Relaxed structures from a DFT study of interstitial Cu at the 30° Shockley partial in Ge (Fd-3m)

They can include metastable forms and reference structures, such as a clean host or a free molecule. Learned potentials proposed many of the starting structures, and made any amorphous part.

The defect in the perfect supercell (CuGe576, charge +1), relaxed in r2SCAN:
577
Lattice="20.8635 -19.6703 0 20.8635 19.6703 0 0 0 16.0607" pbc="T T T"
Ge 20.864 -17.209 0.001
Ge 23.183 -16.391 0
Ge 16.227 -13.929 0
Ge 23.18 -13.933 0
Ge 18.545 -13.112 0
Ge 25.498 -13.114 0.001
Ge 11.591 -10.652 0
Ge 18.544 -10.654 0
Ge 25.495 -10.657 0.001
Ge 13.909 -9.834 0
Ge 20.862 -9.835 0
Ge 27.813 -9.837 0.002
Ge 13.909 -7.375 0
Ge 20.861 -7.377 0
Ge 27.805 -7.379 0.002
Ge 9.274 -6.555 0
Ge 16.227 -6.557 0
Ge 23.178 -6.557 0
Ge 30.12 -6.551 0.016
Ge 9.274 -4.097 0
Ge 16.227 -4.099 0
Ge 23.179 -4.099 0
Ge 30.127 -4.093 0.001
Ge 37.102 -4.082 0.018
Ge 4.641 -3.277 0.001
Ge 11.592 -3.278 0
Ge 18.544 -3.279 0
Ge 25.496 -3.277 0.001
Ge 32.445 -3.272 0.017
Ge 4.638 -0.819 0
Ge 11.591 -0.82 0
Ge 18.545 -0.821 0
Ge 25.497 -0.819 0
Ge 32.447 -0.813 0.001
Ge 39.413 -0.814 0.005
Ge 0.005 0.003 0.001
Ge 6.956 0 0
Ge 13.909 -0.001 0
Ge 20.863 -0.002 0
Ge 27.814 0.002 0.001
Ge 34.761 0.013 0.016
Ge 6.954 2.458 0
Ge 13.909 2.457 0
Ge 20.864 2.457 0
Ge 27.817 2.46 0
Ge 34.771 2.471 0.002
Ge 9.273 3.276 0
Ge 16.227 3.274 0.001
Ge 23.181 3.277 0
Ge 30.134 3.281 0.001
Ge 37.091 3.283 0.002
Ge 9.27 5.735 0.001
Ge 16.229 5.732 0.002
Ge 23.183 5.735 0
Ge 30.136 5.74 0
Ge 11.589 6.551 0.001
Ge 18.547 6.55 0
Ge 25.501 6.557 0
Ge 32.453 6.56 0
Ge 11.586 9.01 0.005
Ge 18.552 9.009 0
Ge 25.502 9.015 0
Ge 20.869 9.831 0
Ge 27.82 9.836 0
Ge 13.897 12.278 0.018
Ge 20.872 12.289 0
Ge 27.821 12.294 0
Ge 23.188 13.114 0
Ge 23.187 15.572 0.002
Ge 16.257 13.092 0.052
Ge 19.705 -16.39 2.008
Ge 19.704 -13.932 2.008
Ge 26.657 -13.934 2.008
Ge 15.067 -13.111 2.008
Ge 22.022 -13.114 2.008
Ge 15.067 -10.653 2.008
Ge 22.02 -10.655 2.008
Ge 28.973 -10.657 2.009
Ge 10.432 -9.833 2.008
Ge 17.385 -9.834 2.008
Ge 24.338 -9.836 2.008
Ge 10.433 -7.375 2.007
Ge 17.385 -7.376 2.008
Ge 24.335 -7.378 2.008
Ge 31.289 -7.381 2.013
Ge 12.751 -6.556 2.008
Ge 19.703 -6.557 2.008
Ge 26.652 -6.556 2.011
Ge 33.602 -6.547 2.021
Ge 5.799 -4.098 2.008
Ge 12.75 -4.098 2.008
Ge 19.703 -4.099 2.008
Ge 26.654 -4.098 2.008
Ge 33.605 -4.093 2.018
Ge 8.116 -3.277 2.008
Ge 15.068 -3.279 2.008
Ge 22.02 -3.279 2.008
Ge 28.971 -3.275 2.011
Ge 35.918 -3.272 2.021
Ge 1.163 -0.818 2.009
Ge 8.115 -0.82 2.008
Ge 15.068 -0.821 2.008
Ge 22.021 -0.821 2.008
Ge 28.972 -0.817 2.009
Ge 35.934 -0.813 2.013
Ge 3.48 0.002 2.008
Ge 10.433 -0.001 2.008
Ge 17.386 -0.002 2.008
Ge 24.338 0 2.008
Ge 31.289 0.004 2.011
Ge 38.251 0.004 2.011
Ge 3.478 2.46 2.008
Ge 10.431 2.457 2.008
Ge 17.387 2.456 2.008
Ge 24.34 2.458 2.008
Ge 31.293 2.463 2.008
Ge 38.25 2.463 2.009
Ge 5.796 3.278 2.008
Ge 12.75 3.275 2.008
Ge 19.705 3.275 2.008
Ge 26.657 3.279 2.008
Ge 33.61 3.284 2.011
Ge 12.749 5.733 2.009
Ge 19.707 5.733 2.009
Ge 26.66 5.737 2.008
Ge 33.612 5.742 2.008
Ge 8.112 6.555 2.009
Ge 15.067 6.55 2.009
Ge 22.024 6.554 2.008
Ge 28.977 6.558 2.008
Ge 15.066 9.009 2.012
Ge 22.027 9.013 2.008
Ge 28.978 9.017 2.008
Ge 10.428 9.832 2.011
Ge 17.388 9.814 2.01
Ge 24.344 9.835 2.008
Ge 24.345 12.293 2.008
Ge 19.725 13.119 2.009
Ge 26.663 13.114 2.008
Ge 19.71 15.576 2.012
Ge 22.029 16.395 2.008
Ge 17.42 12.27 2.061
Ge 20.864 -17.21 4.016
Ge 23.182 -16.391 4.016
Ge 16.227 -13.931 4.015
Ge 23.181 -13.933 4.015
Ge 18.545 -13.113 4.015
Ge 25.499 -13.114 4.016
Ge 11.591 -10.653 4.016
Ge 18.544 -10.655 4.015
Ge 25.497 -10.656 4.015
Ge 13.909 -9.834 4.016
Ge 20.862 -9.835 4.016
Ge 27.814 -9.836 4.016
Ge 13.909 -7.376 4.015
Ge 20.861 -7.377 4.016
Ge 27.813 -7.378 4.016
Ge 9.275 -6.555 4.015
Ge 16.227 -6.557 4.015
Ge 23.178 -6.557 4.016
Ge 30.13 -6.556 4.018
Ge 9.274 -4.097 4.015
Ge 16.227 -4.099 4.015
Ge 23.179 -4.099 4.015
Ge 30.13 -4.098 4.017
Ge 37.094 -4.093 4.019
Ge 4.64 -3.277 4.015
Ge 11.592 -3.278 4.015
Ge 18.545 -3.279 4.015
Ge 25.496 -3.277 4.016
Ge 32.445 -3.272 4.023
Ge 4.639 -0.819 4.016
Ge 11.591 -0.82 4.015
Ge 18.545 -0.822 4.016
Ge 25.497 -0.819 4.016
Ge 32.452 -0.815 4.017
Ge 39.411 -0.816 4.017
Ge 0.003 0.002 4.016
Ge 6.956 0.001 4.015
Ge 13.909 -0.001 4.015
Ge 20.863 -0.002 4.015
Ge 27.814 0.002 4.016
Ge 34.769 0.005 4.018
Ge 6.955 2.459 4.016
Ge 13.909 2.457 4.016
Ge 20.864 2.456 4.015
Ge 27.816 2.461 4.016
Ge 34.772 2.463 4.016
Ge 9.273 3.277 4.016
Ge 16.227 3.275 4.016
Ge 23.181 3.277 4.015
Ge 30.134 3.281 4.016
Ge 37.09 3.281 4.016
Ge 9.271 5.735 4.016
Ge 16.228 5.733 4.016
Ge 23.183 5.735 4.015
Ge 30.136 5.739 4.015
Ge 18.547 6.55 4.017
Ge 11.589 6.553 4.016
Ge 25.5 6.557 4.015
Ge 32.453 6.56 4.016
Ge 11.588 9.012 4.017
Ge 18.552 9.008 4.021
Ge 25.502 9.015 4.015
Ge 13.905 9.831 4.017
Ge 20.867 9.832 4.016
Ge 27.82 9.836 4.015
Ge 13.905 12.288 4.018
Ge 20.873 12.29 4.02
Ge 27.821 12.294 4.015
Ge 16.219 13.119 4.029
Ge 23.189 13.114 4.016
Ge 23.186 15.572 4.016
Ge 18.548 16.396 4.017
Ge 19.705 -16.39 6.023
Ge 19.704 -13.932 6.023
Ge 26.657 -13.934 6.023
Ge 15.067 -13.112 6.023
Ge 22.022 -13.113 6.023
Ge 15.068 -10.654 6.023
Ge 22.021 -10.655 6.023
Ge 28.974 -10.657 6.023
Ge 10.432 -9.833 6.023
Ge 17.385 -9.835 6.023
Ge 24.338 -9.836 6.023
Ge 10.433 -7.375 6.023
Ge 17.385 -7.377 6.023
Ge 24.337 -7.378 6.023
Ge 31.29 -7.379 6.023
Ge 12.75 -6.556 6.023
Ge 19.702 -6.557 6.023
Ge 26.655 -6.556 6.023
Ge 33.607 -6.556 6.022
Ge 5.799 -4.098 6.023
Ge 12.751 -4.098 6.023
Ge 19.703 -4.099 6.023
Ge 26.654 -4.098 6.023
Ge 33.612 -4.098 6.023
Ge 8.116 -3.277 6.023
Ge 15.068 -3.279 6.023
Ge 22.021 -3.279 6.023
Ge 28.97 -3.276 6.023
Ge 35.928 -3.273 6.023
Ge 1.162 -0.818 6.023
Ge 8.115 -0.819 6.023
Ge 15.068 -0.821 6.023
Ge 22.021 -0.821 6.023
Ge 28.974 -0.818 6.023
Ge 35.932 -0.815 6.023
Ge 3.48 0.001 6.023
Ge 10.433 0 6.023
Ge 17.386 -0.002 6.023
Ge 24.338 0 6.023
Ge 31.29 0.005 6.023
Ge 38.25 0.004 6.023
Ge 3.478 2.459 6.023
Ge 10.432 2.458 6.023
Ge 17.387 2.456 6.023
Ge 24.34 2.459 6.023
Ge 31.294 2.463 6.023
Ge 38.25 2.462 6.023
Ge 5.796 3.278 6.023
Ge 12.75 3.276 6.023
Ge 19.705 3.274 6.023
Ge 26.657 3.28 6.023
Ge 33.611 3.282 6.023
Ge 12.75 5.734 6.023
Ge 19.708 5.732 6.023
Ge 26.659 5.738 6.023
Ge 33.613 5.74 6.023
Ge 8.112 6.555 6.023
Ge 15.068 6.552 6.023
Ge 22.024 6.554 6.023
Ge 28.977 6.558 6.023
Ge 15.069 9.011 6.023
Ge 22.027 9.013 6.023
Ge 28.978 9.016 6.023
Ge 10.428 9.834 6.023
Ge 17.386 9.83 6.023
Ge 24.344 9.835 6.023
Ge 17.394 12.289 6.023
Ge 24.348 12.293 6.023
Ge 19.709 13.115 6.023
Ge 26.664 13.115 6.023
Ge 19.709 15.573 6.022
Ge 22.027 16.394 6.023
Ge 20.864 -17.21 8.03
Ge 23.183 -16.391 8.03
Ge 16.227 -13.931 8.03
Ge 23.181 -13.933 8.03
Ge 18.545 -13.113 8.03
Ge 25.499 -13.114 8.03
Ge 11.591 -10.653 8.03
Ge 18.544 -10.655 8.03
Ge 25.497 -10.656 8.03
Ge 13.909 -9.834 8.03
Ge 20.862 -9.835 8.03
Ge 27.815 -9.836 8.03
Ge 13.909 -7.376 8.03
Ge 20.861 -7.377 8.03
Ge 27.813 -7.378 8.03
Ge 9.275 -6.555 8.03
Ge 16.227 -6.557 8.03
Ge 23.178 -6.557 8.03
Ge 30.13 -6.556 8.028
Ge 9.274 -4.097 8.03
Ge 16.227 -4.099 8.03
Ge 23.179 -4.099 8.031
Ge 30.13 -4.098 8.03
Ge 37.095 -4.093 8.027
Ge 4.64 -3.277 8.03
Ge 11.592 -3.278 8.03
Ge 18.545 -3.279 8.03
Ge 25.496 -3.277 8.03
Ge 32.445 -3.272 8.023
Ge 4.639 -0.819 8.03
Ge 11.591 -0.82 8.03
Ge 18.545 -0.821 8.03
Ge 25.497 -0.819 8.03
Ge 32.452 -0.814 8.03
Ge 39.412 -0.816 8.029
Ge 0.003 0.002 8.03
Ge 6.956 0.001 8.03
Ge 13.909 -0.001 8.03
Ge 20.863 -0.002 8.031
Ge 27.814 0.002 8.03
Ge 34.769 0.005 8.028
Ge 6.955 2.459 8.03
Ge 13.909 2.457 8.03
Ge 20.864 2.456 8.031
Ge 27.816 2.461 8.03
Ge 34.772 2.463 8.03
Ge 9.273 3.277 8.03
Ge 16.227 3.275 8.03
Ge 23.181 3.277 8.031
Ge 30.133 3.281 8.03
Ge 37.09 3.281 8.03
Ge 9.271 5.735 8.03
Ge 16.228 5.733 8.03
Ge 23.184 5.736 8.03
Ge 30.136 5.74 8.03
Ge 18.547 6.55 8.03
Ge 11.59 6.554 8.03
Ge 25.5 6.557 8.031
Ge 32.453 6.56 8.03
Ge 11.588 9.012 8.029
Ge 18.552 9.008 8.025
Ge 25.503 9.015 8.03
Ge 13.905 9.831 8.028
Ge 20.867 9.832 8.03
Ge 27.82 9.836 8.03
Ge 13.905 12.288 8.027
Ge 20.873 12.29 8.025
Ge 27.821 12.294 8.03
Ge 16.218 13.12 8.017
Ge 23.189 13.114 8.029
Ge 23.186 15.572 8.029
Ge 18.549 16.396 8.028
Ge 19.705 -16.39 10.037
Ge 19.704 -13.932 10.038
Ge 26.657 -13.934 10.038
Ge 15.067 -13.111 10.037
Ge 22.022 -13.114 10.038
Ge 15.067 -10.653 10.038
Ge 22.02 -10.655 10.038
Ge 28.973 -10.657 10.037
Ge 10.432 -9.833 10.038
Ge 17.386 -9.834 10.038
Ge 24.338 -9.836 10.038
Ge 10.433 -7.375 10.038
Ge 17.385 -7.376 10.038
Ge 24.335 -7.378 10.038
Ge 31.289 -7.381 10.034
Ge 12.751 -6.556 10.038
Ge 19.703 -6.557 10.038
Ge 26.652 -6.556 10.035
Ge 33.602 -6.547 10.024
Ge 5.799 -4.098 10.037
Ge 12.75 -4.098 10.038
Ge 19.703 -4.099 10.038
Ge 26.654 -4.098 10.038
Ge 33.606 -4.093 10.027
Ge 8.116 -3.277 10.038
Ge 15.068 -3.279 10.038
Ge 22.02 -3.279 10.038
Ge 28.971 -3.275 10.036
Ge 35.919 -3.272 10.025
Ge 1.163 -0.818 10.037
Ge 8.115 -0.819 10.038
Ge 15.068 -0.821 10.038
Ge 22.021 -0.821 10.038
Ge 28.972 -0.817 10.037
Ge 35.934 -0.813 10.034
Ge 3.48 0.001 10.038
Ge 10.433 0 10.038
Ge 17.386 -0.002 10.038
Ge 24.338 0 10.038
Ge 31.289 0.005 10.036
Ge 38.252 0.004 10.035
Ge 3.478 2.459 10.038
Ge 10.431 2.458 10.038
Ge 17.387 2.456 10.037
Ge 24.34 2.458 10.038
Ge 31.293 2.463 10.038
Ge 38.25 2.463 10.037
Ge 5.796 3.278 10.038
Ge 12.75 3.275 10.038
Ge 19.705 3.275 10.038
Ge 26.657 3.28 10.038
Ge 33.61 3.284 10.036
Ge 12.749 5.733 10.037
Ge 19.707 5.733 10.038
Ge 26.66 5.738 10.038
Ge 33.612 5.742 10.037
Ge 8.112 6.555 10.037
Ge 15.067 6.55 10.037
Ge 22.024 6.554 10.038
Ge 28.977 6.558 10.038
Ge 15.066 9.009 10.033
Ge 22.027 9.013 10.037
Ge 28.979 9.017 10.038
Ge 10.428 9.832 10.035
Ge 17.388 9.814 10.037
Ge 24.344 9.835 10.038
Ge 17.421 12.27 9.984
Ge 24.346 12.293 10.037
Ge 19.726 13.119 10.036
Ge 26.663 13.114 10.038
Ge 19.71 15.576 10.033
Ge 22.029 16.395 10.037
Ge 20.864 -17.209 12.045
Ge 23.183 -16.391 12.045
Ge 16.227 -13.929 12.045
Ge 23.18 -13.933 12.046
Ge 18.545 -13.112 12.045
Ge 25.498 -13.114 12.045
Ge 11.591 -10.652 12.046
Ge 18.544 -10.654 12.046
Ge 25.496 -10.656 12.046
Ge 13.909 -9.834 12.046
Ge 20.862 -9.835 12.046
Ge 27.814 -9.837 12.044
Ge 13.909 -7.375 12.046
Ge 20.861 -7.377 12.046
Ge 27.806 -7.379 12.044
Ge 9.274 -6.555 12.045
Ge 16.227 -6.557 12.046
Ge 23.178 -6.557 12.046
Ge 30.121 -6.551 12.031
Ge 9.274 -4.097 12.046
Ge 16.227 -4.098 12.046
Ge 23.179 -4.099 12.046
Ge 30.128 -4.093 12.046
Ge 37.102 -4.082 12.027
Ge 4.641 -3.277 12.045
Ge 11.592 -3.278 12.046
Ge 18.544 -3.279 12.046
Ge 25.496 -3.277 12.046
Ge 32.446 -3.272 12.029
Ge 4.638 -0.819 12.045
Ge 11.591 -0.82 12.046
Ge 18.545 -0.821 12.046
Ge 25.497 -0.819 12.046
Ge 32.447 -0.814 12.045
Ge 39.413 -0.814 12.041
Ge 0.005 0.003 12.044
Ge 6.956 0 12.046
Ge 13.909 -0.001 12.046
Ge 20.863 -0.002 12.046
Ge 27.814 0.002 12.045
Ge 34.762 0.012 12.031
Ge 6.954 2.458 12.045
Ge 13.909 2.457 12.045
Ge 20.864 2.457 12.046
Ge 27.816 2.461 12.046
Ge 34.771 2.471 12.044
Ge 9.273 3.276 12.045
Ge 16.228 3.274 12.045
Ge 23.181 3.277 12.046
Ge 30.134 3.281 12.045
Ge 37.091 3.283 12.044
Ge 9.27 5.735 12.045
Ge 16.229 5.732 12.044
Ge 23.183 5.735 12.046
Ge 30.136 5.74 12.046
Ge 11.589 6.551 12.045
Ge 18.547 6.55 12.046
Ge 25.501 6.557 12.046
Ge 32.453 6.56 12.046
Ge 11.586 9.01 12.041
Ge 18.553 9.009 12.046
Ge 25.503 9.015 12.045
Ge 13.909 9.815 12.048
Ge 20.869 9.831 12.046
Ge 27.82 9.836 12.046
Ge 13.897 12.277 12.026
Ge 20.873 12.289 12.045
Ge 27.821 12.294 12.045
Ge 16.257 13.091 11.993
Ge 23.189 13.114 12.046
Ge 23.187 15.572 12.043
Ge 18.564 16.397 12.049
Ge 19.708 -16.387 14.053
Ge 19.704 -13.93 14.053
Ge 26.655 -13.935 14.053
Ge 15.067 -13.111 14.053
Ge 22.023 -13.113 14.053
Ge 15.067 -10.653 14.053
Ge 22.02 -10.655 14.053
Ge 28.967 -10.661 14.053
Ge 10.432 -9.833 14.053
Ge 17.385 -9.834 14.053
Ge 24.338 -9.836 14.053
Ge 10.433 -7.375 14.053
Ge 17.385 -7.376 14.053
Ge 24.336 -7.378 14.053
Ge 31.228 -7.399 14.054
Ge 12.75 -6.556 14.053
Ge 19.703 -6.557 14.053
Ge 26.653 -6.556 14.053
Ge 33.549 -6.578 14.052
Ge 5.798 -4.098 14.053
Ge 12.75 -4.098 14.053
Ge 19.703 -4.099 14.053
Ge 26.653 -4.098 14.053
Ge 33.591 -4.082 14.053
Ge 8.116 -3.278 14.053
Ge 15.068 -3.279 14.053
Ge 22.02 -3.279 14.053
Ge 28.97 -3.274 14.053
Ge 35.931 -3.209 14.053
Ge 1.162 -0.816 14.053
Ge 8.114 -0.82 14.053
Ge 15.068 -0.821 14.053
Ge 22.021 -0.821 14.053
Ge 28.972 -0.817 14.053
Ge 35.93 -0.748 14.054
Ge 3.481 0.002 14.053
Ge 10.432 -0.001 14.053
Ge 17.386 -0.002 14.053
Ge 24.338 0 14.054
Ge 31.289 0.005 14.053
Ge 38.267 0.011 14.053
Ge 3.478 2.459 14.053
Ge 10.431 2.457 14.053
Ge 17.387 2.456 14.053
Ge 24.34 2.458 14.053
Ge 31.293 2.463 14.053
Ge 38.252 2.47 14.053
Ge 5.796 3.277 14.053
Ge 12.749 3.274 14.053
Ge 19.705 3.275 14.053
Ge 26.657 3.279 14.053
Ge 33.61 3.284 14.053
Ge 12.747 5.732 14.053
Ge 19.707 5.733 14.054
Ge 26.66 5.738 14.053
Ge 33.613 5.742 14.053
Ge 15.068 6.543 14.053
Ge 8.111 6.552 14.053
Ge 22.024 6.554 14.053
Ge 28.977 6.559 14.053
Ge 15.068 9 14.053
Ge 22.028 9.012 14.053
Ge 28.978 9.017 14.053
Ge 10.427 9.815 14.054
Ge 17.383 9.815 14.053
Ge 24.344 9.835 14.053
Ge 17.409 12.277 14.053
Ge 24.346 12.293 14.053
Ge 19.722 13.122 14.053
Ge 26.663 13.114 14.053
Cu 15.065 13.939 14.054
Ge 19.719 15.576 14.053
Ge 22.036 16.396 14.053
Ge 13.909 9.816 16.058
Ge 18.564 16.397 16.057
